Relaxed structures from a DFT study of Y on Ru's site at the prismatic ⟨a⟩ edge dislocation in Ru (P63/mmc)

They can include metastable forms and reference structures, such as a clean host or a free molecule. Learned potentials proposed many of the starting structures, and made any amorphous part.

The defect in the dipole's cell (Ru647Y), relaxed in PBEsol with the first 422 atoms held:
648
Lattice="36.5623 0 0 1.2785 27.9945 0 0 0 8.4954" pbc="T T T"
Ru 33.139 1.44 0.001
Ru 16.396 1.511 0.001
Ru 13.59 1.647 0.001
Ru 35.95 1.571 0.001
Ru 2.203 1.706 0.001
Ru 5.069 1.844 0.001
Ru 10.767 1.772 0.001
Ru 7.897 1.909 0.001
Ru 20.654 3.629 0.001
Ru 28.887 3.576 0.001
Ru 17.89 3.741 0.001
Ru 31.65 3.666 0.001
Ru 34.426 3.784 0.001
Ru 0.657 3.914 0.001
Ru 15.121 3.865 0.001
Ru 12.313 3.998 0.001
Ru 3.474 4.056 0.001
Ru 9.509 4.143 0.001
Ru 6.395 4.243 0.001
Ru 22.066 5.915 0.001
Ru 24.777 5.869 0.001
Ru 27.488 5.876 0.001
Ru 30.207 5.932 0.001
Ru 19.352 6 0.001
Ru 32.933 6.026 0.001
Ru 16.627 6.112 0.001
Ru 35.669 6.143 0.001
Ru 13.882 6.231 0.001
Ru 1.887 6.271 0.001
Ru 4.671 6.44 0
Ru 8.126 6.424 0.002
Ru 11.076 6.373 0.001
Ru 23.445 8.224 0.001
Ru 26.122 8.202 0.002
Ru 28.802 8.229 0.001
Ru 20.774 8.295 0.001
Ru 31.477 8.304 0.001
Ru 18.115 8.397 0.001
Ru 34.137 8.417 0.001
Ru 15.479 8.521 0.001
Ru 36.764 8.554 0.001
Ru 2.775 8.739 0.001
Ru 12.884 8.674 0.001
Ru 5.314 8.927 0
Ru 10.343 8.872 0.001
Ru 7.816 8.973 0
Ru 24.787 10.545 0.002
Ru 27.44 10.544 0.001
Ru 22.142 10.601 0.001
Ru 30.089 10.6 0.002
Ru 19.509 10.702 0.001
Ru 32.725 10.705 0.001
Ru 16.89 10.828 0.001
Ru 35.343 10.842 0.001
Ru 1.378 11.002 0.001
Ru 14.286 10.968 0.001
Ru 11.699 11.111 0
Ru 3.963 11.15 0
Ru 9.12 11.232 0
Ru 6.54 11.268 0
Ru 18.256 13.143 0.001
Ru 33.964 13.14 0.001
Ru 15.657 13.281 0.001
Ru 36.562 13.297 0.001
Ru 2.6 13.446 0.001
Ru 13.059 13.422 0.001
Ru 10.453 13.534 0
Ru 5.211 13.555 0
Ru 7.834 13.588 0
Ru 17.01 15.596 0.001
Ru 35.2 15.591 0.001
Ru 1.245 15.732 0.001
Ru 14.404 15.726 0.001
Ru 3.868 15.844 0.001
Ru 11.784 15.834 0.001
Ru 6.508 15.903 0
Ru 9.151 15.898 0
Ru 15.769 18.034 0.001
Ru 36.43 18.025 0.001
Ru 2.503 18.141 0.001
Ru 13.133 18.141 0.001
Ru 5.159 18.216 0.001
Ru 7.822 18.243 0
Ru 10.483 18.217 0.001
Ru 1.092 20.422 0.001
Ru 14.523 20.439 0.001
Ru 3.776 20.514 0.001
Ru 11.845 20.524 0.001
Ru 6.469 20.566 0.001
Ru 9.158 20.57 0.001
Ru 2.343 22.786 0.001
Ru 13.249 22.813 0.001
Ru 5.077 22.868 0.001
Ru 7.804 22.904 0.001
Ru 10.526 22.884 0.001
Ru 37.432 25.022 0.001
Ru 3.651 25.136 0.001
Ru 14.694 25.067 0.001
Ru 6.417 25.216 0.001
Ru 9.171 25.229 0.001
Ru 11.925 25.176 0.001
Ru 35.924 27.229 0.001
Ru 16.175 27.292 0.001
Ru 2.173 27.36 0.001
Ru 13.38 27.418 0.001
Ru 4.981 27.483 0.001
Ru 10.567 27.534 0.001
Ru 7.786 27.562 0.001
Ru 14.957 0.839 2.125
Ru 34.579 0.771 2.125
Ru 0.827 0.902 2.125
Ru 3.659 1.037 2.125
Ru 12.157 0.965 2.125
Ru 6.496 1.134 2.125
Ru 9.307 1.102 2.125
Ru 19.245 2.928 2.125
Ru 30.288 2.863 2.125
Ru 16.472 3.05 2.125
Ru 33.07 2.978 2.125
Ru 35.86 3.106 2.125
Ru 2.108 3.243 2.125
Ru 13.678 3.187 2.125
Ru 10.872 3.315 2.124
Ru 4.968 3.399 2.125
Ru 7.934 3.515 2.124
Ru 23.413 5.112 2.125
Ru 26.134 5.093 2.125
Ru 28.861 5.13 2.125
Ru 20.689 5.183 2.125
Ru 31.595 5.213 2.125
Ru 17.957 5.288 2.125
Ru 34.339 5.323 2.125
Ru 0.541 5.446 2.125
Ru 15.217 5.404 2.125
Ru 12.43 5.527 2.125
Ru 3.346 5.568 2.125
Ru 6.318 5.638 2.125
Ru 9.603 5.611 2.124
Ru 24.779 7.427 2.125
Ru 27.469 7.432 2.125
Ru 22.092 7.472 2.125
Ru 30.161 7.484 2.125
Ru 19.414 7.556 2.125
Ru 32.845 7.577 2.125
Ru 16.748 7.666 2.125
Ru 35.508 7.695 2.125
Ru 1.57 7.84 2.125
Ru 14.112 7.795 2.125
Ru 4.108 8.04 2.125
Ru 6.596 8.019 2.122
Ru 11.534 7.96 2.124
Ru 9.025 8.075 2.125
Ru 23.453 9.779 2.125
Ru 26.115 9.755 2.125
Ru 28.778 9.782 2.125
Ru 20.803 9.855 2.125
Ru 31.433 9.858 2.125
Ru 18.169 9.961 2.125
Ru 34.069 9.974 2.125
Ru 15.552 10.085 2.125
Ru 36.681 10.11 2.125
Ru 12.957 10.219 2.124
Ru 2.706 10.267 2.124
Ru 5.28 10.43 2.124
Ru 10.38 10.374 2.124
Ru 7.823 10.495 2.124
Ru 19.533 12.269 2.125
Ru 32.691 12.267 2.125
Ru 16.926 12.399 2.125
Ru 35.298 12.409 2.125
Ru 14.328 12.541 2.125
Ru 1.331 12.571 2.125
Ru 3.927 12.704 2.124
Ru 11.735 12.678 2.124
Ru 6.529 12.803 2.124
Ru 9.135 12.777 2.124
Ru 15.679 14.852 2.125
Ru 36.534 14.86 2.125
Ru 2.579 14.997 2.124
Ru 13.073 14.981 2.124
Ru 5.198 15.096 2.124
Ru 7.83 15.126 2.124
Ru 10.457 15.081 2.124
Ru 1.212 17.295 2.125
Ru 14.427 17.294 2.125
Ru 3.847 17.399 2.124
Ru 11.796 17.395 2.124
Ru 6.497 17.454 2.124
Ru 9.149 17.451 2.124
Ru 2.46 19.695 2.125
Ru 13.163 19.7 2.124
Ru 5.136 19.769 2.124
Ru 7.815 19.795 2.124
Ru 10.493 19.772 2.124
Ru 1.005 21.973 2.125
Ru 14.585 21.995 2.125
Ru 3.73 22.066 2.125
Ru 6.45 22.121 2.124
Ru 9.16 22.127 2.124
Ru 11.872 22.081 2.124
Ru 2.289 24.333 2.125
Ru 5.052 24.422 2.124
Ru 10.537 24.442 2.125
Ru 13.284 24.367 2.125
Ru 7.796 24.463 2.124
Ru 14.748 26.611 2.125
Ru 37.363 26.559 2.125
Ru 3.606 26.682 2.125
Ru 11.949 26.733 2.125
Ru 6.4 26.777 2.125
Ru 9.174 26.795 2.124
Ru 33.139 1.44 4.249
Ru 16.396 1.511 4.249
Ru 13.59 1.647 4.249
Ru 35.95 1.571 4.249
Ru 2.203 1.706 4.249
Ru 5.069 1.844 4.248
Ru 10.767 1.772 4.249
Ru 7.897 1.909 4.248
Ru 20.654 3.629 4.249
Ru 28.887 3.576 4.249
Ru 17.89 3.741 4.249
Ru 31.65 3.666 4.249
Ru 34.426 3.784 4.249
Ru 0.657 3.914 4.249
Ru 15.121 3.864 4.249
Ru 12.313 3.998 4.249
Ru 3.474 4.056 4.248
Ru 9.509 4.143 4.249
Ru 6.395 4.243 4.249
Ru 22.066 5.915 4.249
Ru 24.777 5.869 4.249
Ru 27.488 5.876 4.249
Ru 30.207 5.932 4.249
Ru 19.352 6 4.249
Ru 32.933 6.026 4.249
Ru 16.627 6.112 4.249
Ru 35.669 6.143 4.249
Ru 13.882 6.231 4.248
Ru 1.887 6.271 4.248
Ru 4.671 6.439 4.248
Ru 8.126 6.424 4.25
Ru 11.076 6.373 4.249
Ru 23.445 8.224 4.249
Ru 26.122 8.202 4.249
Ru 28.802 8.229 4.249
Ru 20.774 8.295 4.249
Ru 31.477 8.304 4.249
Ru 18.115 8.397 4.249
Ru 34.137 8.417 4.249
Ru 15.479 8.521 4.249
Ru 36.764 8.554 4.249
Ru 2.775 8.739 4.248
Ru 12.884 8.674 4.248
Ru 5.314 8.927 4.248
Ru 10.343 8.872 4.249
Ru 7.816 8.973 4.247
Ru 24.787 10.545 4.249
Ru 27.44 10.544 4.249
Ru 22.142 10.601 4.249
Ru 30.089 10.6 4.249
Ru 19.509 10.702 4.249
Ru 32.725 10.705 4.249
Ru 16.89 10.828 4.249
Ru 35.343 10.842 4.249
Ru 1.378 11.002 4.248
Ru 14.286 10.968 4.249
Ru 11.699 11.111 4.248
Ru 3.963 11.15 4.248
Ru 9.12 11.232 4.248
Ru 6.54 11.268 4.248
Ru 18.256 13.143 4.249
Ru 33.964 13.14 4.249
Ru 15.657 13.281 4.249
Ru 36.562 13.297 4.249
Ru 2.6 13.446 4.248
Ru 13.059 13.422 4.248
Ru 10.453 13.534 4.248
Ru 5.211 13.555 4.248
Ru 7.834 13.588 4.248
Ru 17.01 15.596 4.249
Ru 35.2 15.591 4.249
Ru 1.245 15.732 4.248
Ru 14.404 15.726 4.248
Ru 3.868 15.844 4.248
Ru 11.784 15.834 4.248
Ru 6.508 15.903 4.248
Ru 9.151 15.898 4.248
Ru 15.769 18.034 4.249
Ru 36.43 18.025 4.249
Ru 2.503 18.141 4.248
Ru 13.133 18.141 4.248
Ru 5.159 18.216 4.248
Ru 7.822 18.243 4.248
Ru 10.483 18.217 4.248
Ru 1.092 20.422 4.249
Ru 14.523 20.439 4.248
Ru 3.776 20.514 4.248
Ru 11.845 20.524 4.248
Ru 6.469 20.566 4.248
Ru 9.158 20.57 4.248
Ru 2.343 22.786 4.249
Ru 13.249 22.813 4.248
Ru 5.077 22.868 4.248
Ru 7.804 22.904 4.248
Ru 10.526 22.884 4.248
Ru 37.432 25.022 4.249
Ru 3.651 25.136 4.249
Ru 14.694 25.067 4.249
Ru 6.417 25.216 4.248
Ru 9.171 25.229 4.248
Ru 11.925 25.176 4.248
Ru 35.924 27.229 4.249
Ru 16.175 27.292 4.249
Ru 2.173 27.36 4.249
Ru 13.38 27.418 4.249
Ru 4.981 27.483 4.249
Ru 10.567 27.534 4.248
Ru 7.786 27.562 4.248
Ru 14.957 0.839 6.372
Ru 34.579 0.771 6.373
Ru 0.827 0.902 6.372
Ru 3.659 1.037 6.372
Ru 12.157 0.965 6.373
Ru 6.496 1.134 6.372
Ru 9.307 1.102 6.372
Ru 19.245 2.928 6.373
Ru 30.288 2.863 6.373
Ru 16.472 3.05 6.373
Ru 33.07 2.978 6.373
Ru 35.86 3.106 6.372
Ru 2.108 3.243 6.372
Ru 13.678 3.187 6.373
Ru 10.872 3.315 6.372
Ru 4.968 3.399 6.372
Ru 7.934 3.515 6.372
Ru 23.413 5.112 6.373
Ru 26.134 5.093 6.373
Ru 28.861 5.13 6.373
Ru 20.689 5.183 6.373
Ru 31.595 5.213 6.373
Ru 17.957 5.288 6.373
Ru 34.339 5.323 6.372
Ru 0.541 5.446 6.372
Ru 15.217 5.404 6.373
Ru 12.43 5.527 6.373
Ru 3.346 5.568 6.373
Ru 6.318 5.638 6.373
Ru 9.602 5.611 6.372
Ru 24.779 7.427 6.373
Ru 27.469 7.432 6.373
Ru 22.092 7.472 6.373
Ru 30.161 7.484 6.373
Ru 19.414 7.556 6.373
Ru 32.845 7.577 6.372
Ru 16.748 7.666 6.373
Ru 35.508 7.695 6.373
Ru 1.57 7.84 6.373
Ru 14.112 7.795 6.372
Ru 4.108 8.04 6.372
Ru 6.596 8.019 6.37
Ru 11.534 7.96 6.372
Ru 9.025 8.075 6.372
Ru 23.453 9.779 6.373
Ru 26.115 9.755 6.373
Ru 28.778 9.782 6.373
Ru 20.803 9.855 6.373
Ru 31.433 9.858 6.373
Ru 18.169 9.961 6.373
Ru 34.069 9.974 6.373
Ru 15.552 10.085 6.372
Ru 36.681 10.11 6.372
Ru 12.957 10.219 6.372
Ru 2.706 10.267 6.372
Ru 5.28 10.43 6.371
Ru 10.38 10.374 6.372
Ru 7.823 10.495 6.371
Ru 19.533 12.269 6.373
Ru 32.691 12.267 6.373
Ru 16.926 12.399 6.372
Ru 35.298 12.409 6.372
Ru 14.328 12.541 6.372
Ru 1.331 12.571 6.372
Ru 3.927 12.704 6.372
Ru 11.735 12.678 6.372
Ru 6.529 12.803 6.371
Ru 9.135 12.777 6.371
Ru 15.679 14.852 6.372
Ru 36.534 14.86 6.372
Ru 2.579 14.997 6.372
Ru 13.073 14.981 6.372
Ru 5.198 15.096 6.371
Ru 7.83 15.126 6.372
Ru 10.457 15.081 6.371
Ru 1.212 17.295 6.372
Ru 14.427 17.294 6.372
Ru 3.847 17.399 6.372
Ru 11.796 17.395 6.372
Ru 6.497 17.454 6.372
Ru 9.149 17.451 6.372
Ru 2.46 19.695 6.372
Ru 13.163 19.7 6.372
Ru 5.136 19.769 6.372
Ru 7.815 19.795 6.372
Ru 10.493 19.772 6.372
Ru 1.005 21.973 6.372
Ru 14.585 21.995 6.372
Ru 3.73 22.066 6.372
Ru 6.45 22.121 6.372
Ru 9.16 22.127 6.372
Ru 11.872 22.081 6.372
Ru 2.289 24.333 6.372
Ru 5.052 24.422 6.372
Ru 10.537 24.442 6.372
Ru 13.284 24.367 6.372
Ru 7.796 24.463 6.372
Ru 14.748 26.611 6.372
Ru 37.363 26.559 6.372
Ru 3.606 26.682 6.372
Ru 11.949 26.733 6.372
Ru 6.4 26.777 6.372
Ru 9.174 26.795 6.372
Ru 22.001 1.24 0.001
Ru 24.768 1.178 0.001
Ru 27.537 1.204 0.001
Ru 30.34 1.324 0.002
Ru 19.188 1.389 0.001
Ru 23.403 3.544 0.001
Ru 26.14 3.525 0.001
Ru 23.477 12.912 0.002
Ru 26.106 12.87 0.002
Ru 28.739 12.904 0.001
Ru 20.863 13.014 0.001
Ru 31.356 13.005 0
Ru 24.797 15.214 0.002
Ru 27.407 15.197 0.001
Ru 22.197 15.317 0.002
Ru 30.009 15.302 0.002
Ru 32.602 15.433 0.001
Ru 19.607 15.452 0.001
Ru 26.102 17.483 0.006
Ru 31.231 17.736 0.001
Ru 20.968 17.766 0
Ru 18.378 17.905 0.001
Ru 33.818 17.886 0.001
Ru 27.316 19.956 0.046
Ru 19.805 20.2 0.003
Ru 17.178 20.326 0
Ru 35 20.301 0.001
Ru 30.703 22.436 0.001
Ru 21.421 22.471 0.002
Ru 18.678 22.591 0.001
Ru 33.457 22.555 0.001
Ru 15.966 22.709 0.001
Ru 36.18 22.678 0.001
Ru 29.07 24.635 0.023
Ru 22.997 24.695 0.016
Ru 20.227 24.818 0
Ru 31.881 24.771 0.001
Ru 34.669 24.903 0.002
Ru 17.447 24.951 0.002
Ru 24.654 26.834 0.001
Ru 21.758 27.034 0.003
Ru 30.317 26.972 0.009
Ru 33.132 27.108 0.001
Ru 18.967 27.165 0.002
Ru 24.892 19.914 0.073
Ru 27.951 22.237 0.065
Ru 24.12 22.303 0.068
Ru 23.388 0.428 2.125
Ru 26.146 0.406 2.125
Ru 28.97 0.52 2.125
Ru 20.554 0.579 2.125
Ru 31.772 0.647 2.125
Ru 17.761 0.709 2.125
Ru 22.02 2.806 2.125
Ru 24.769 2.753 2.125
Ru 27.519 2.771 2.125
Ru 24.786 12.098 2.125
Ru 27.43 12.095 2.125
Ru 22.151 12.16 2.125
Ru 30.069 12.156 2.125
Ru 26.101 14.412 2.126
Ru 28.727 14.445 2.125
Ru 23.479 14.457 2.125
Ru 20.873 14.571 2.125
Ru 31.336 14.556 2.125
Ru 18.277 14.712 2.125
Ru 33.935 14.705 2.125
Ru 27.398 16.728 2.126
Ru 24.804 16.757 2.125
Ru 22.229 16.882 2.125
Ru 29.97 16.86 2.126
Ru 19.641 17.02 2.125
Ru 32.56 16.994 2.125
Ru 17.042 17.164 2.125
Ru 35.158 17.156 2.125
Ru 26.124 19.003 2.126
Ru 23.573 19.125 2.125
Ru 28.624 19.084 2.126
Ru 21.036 19.323 2.125
Ru 31.161 19.283 2.125
Ru 33.739 19.445 2.125
Ru 18.444 19.469 2.125
Ru 15.816 19.594 2.125
Ru 36.365 19.578 2.125
Ru 29.496 21.52 2.125
Ru 22.688 21.591 2.125
Ru 25.695 21.56 2.125
Ru 32.133 21.738 2.125
Ru 19.996 21.767 2.125
Ru 34.871 21.85 2.125
Ru 17.28 21.879 2.125
Ru 27.658 23.729 2.125
Ru 24.373 23.861 2.124
Ru 21.578 24.007 2.124
Ru 30.522 23.96 2.125
Ru 18.789 24.136 2.125
Ru 33.326 24.092 2.125
Ru 36.09 24.217 2.125
Ru 16.037 24.255 2.125
Ru 26.062 25.986 2.126
Ru 23.153 26.226 2.125
Ru 28.885 26.156 2.125
Ru 31.775 26.303 2.125
Ru 20.328 26.356 2.124
Ru 34.567 26.437 2.125
Ru 17.532 26.49 2.125
Ru 22.001 1.24 4.249
Ru 24.768 1.178 4.249
Ru 27.538 1.204 4.249
Ru 30.34 1.324 4.249
Ru 19.189 1.389 4.25
Ru 23.403 3.544 4.249
Ru 26.14 3.525 4.25
Ru 23.477 12.912 4.249
Ru 26.106 12.87 4.249
Ru 28.739 12.904 4.25
Ru 20.863 13.014 4.25
Ru 31.356 13.005 4.25
Ru 24.796 15.214 4.248
Ru 27.407 15.197 4.25
Ru 22.197 15.317 4.249
Ru 30.009 15.302 4.25
Ru 32.602 15.433 4.249
Ru 19.607 15.452 4.249
Ru 26.102 17.483 4.246
Ru 31.231 17.736 4.25
Ru 18.378 17.905 4.25
Ru 33.818 17.886 4.249
Ru 24.892 19.915 4.178
Ru 27.317 19.956 4.206
Ru 19.805 20.2 4.247
Ru 17.178 20.326 4.249
Ru 35 20.301 4.249
Ru 27.951 22.236 4.185
Ru 24.121 22.305 4.183
Ru 30.703 22.437 4.25
Ru 21.421 22.472 4.247
Ru 18.678 22.591 4.249
Ru 33.457 22.555 4.249
Ru 15.966 22.709 4.248
Ru 36.18 22.678 4.249
Ru 29.07 24.635 4.227
Ru 22.996 24.695 4.234
Ru 20.228 24.819 4.25
Ru 31.881 24.77 4.249
Ru 34.668 24.903 4.248
Ru 17.446 24.951 4.247
Ru 24.653 26.834 4.25
Ru 21.758 27.035 4.247
Ru 30.317 26.972 4.242
Ru 33.132 27.108 4.249
Ru 18.967 27.164 4.248
Ru 23.545 17.621 4.255
Ru 28.652 17.588 4.256
Ru 20.968 17.766 4.25
Ru 22.382 20.048 4.252
Ru 29.828 19.978 4.258
Ru 32.376 20.168 4.251
Ru 26.068 24.324 4.289
Ru 27.434 26.816 4.252
Ru 23.388 0.425 6.373
Ru 26.148 0.407 6.373
Ru 28.973 0.518 6.373
Ru 20.556 0.574 6.373
Ru 31.772 0.647 6.373
Ru 17.761 0.708 6.372
Ru 22.019 2.806 6.373
Ru 24.768 2.752 6.373
Ru 27.52 2.772 6.373
Ru 24.786 12.098 6.373
Ru 27.43 12.096 6.373
Ru 22.151 12.16 6.373
Ru 30.068 12.156 6.373
Ru 26.101 14.409 6.373
Ru 28.725 14.448 6.373
Ru 23.481 14.458 6.373
Ru 20.875 14.574 6.373
Ru 31.334 14.56 6.373
Ru 18.278 14.712 6.373
Ru 33.934 14.705 6.373
Ru 24.804 16.749 6.373
Ru 27.39 16.732 6.373
Ru 22.228 16.889 6.373
Ru 29.968 16.865 6.373
Ru 19.641 17.02 6.373
Ru 32.558 16.997 6.373
Ru 17.042 17.164 6.373
Ru 35.157 17.155 6.373
Ru 26.096 18.987 6.373
Ru 28.589 19.123 6.373
Ru 23.599 19.159 6.373
Ru 21.041 19.322 6.373
Ru 31.154 19.279 6.373
Ru 33.737 19.446 6.373
Ru 18.447 19.471 6.373
Ru 15.817 19.594 6.372
Ru 36.365 19.578 6.373
Ru 29.471 21.546 6.373
Ru 22.673 21.59 6.372
Y 26.008 21.727 6.374
Ru 32.137 21.739 6.373
Ru 19.999 21.768 6.373
Ru 17.281 21.879 6.373
Ru 34.869 21.851 6.373
Ru 27.832 23.81 6.373
Ru 24.272 23.874 6.372
Ru 21.584 24.009 6.372
Ru 30.517 23.97 6.373
Ru 18.781 24.135 6.372
Ru 33.335 24.093 6.373
Ru 36.088 24.217 6.373
Ru 16.038 24.256 6.372
Ru 26.055 25.989 6.373
Ru 23.141 26.216 6.372
Ru 28.928 26.168 6.373
Ru 31.773 26.307 6.373
Ru 20.323 26.359 6.372
Ru 34.569 26.437 6.373
Ru 17.531 26.49 6.372
Ru 23.545 17.621 8.491
Ru 28.652 17.589 8.491
Ru 22.382 20.048 8.494
Ru 29.828 19.978 8.488
Ru 32.376 20.168 8.494
Ru 26.067 24.324 8.457
Ru 27.434 26.816 8.494
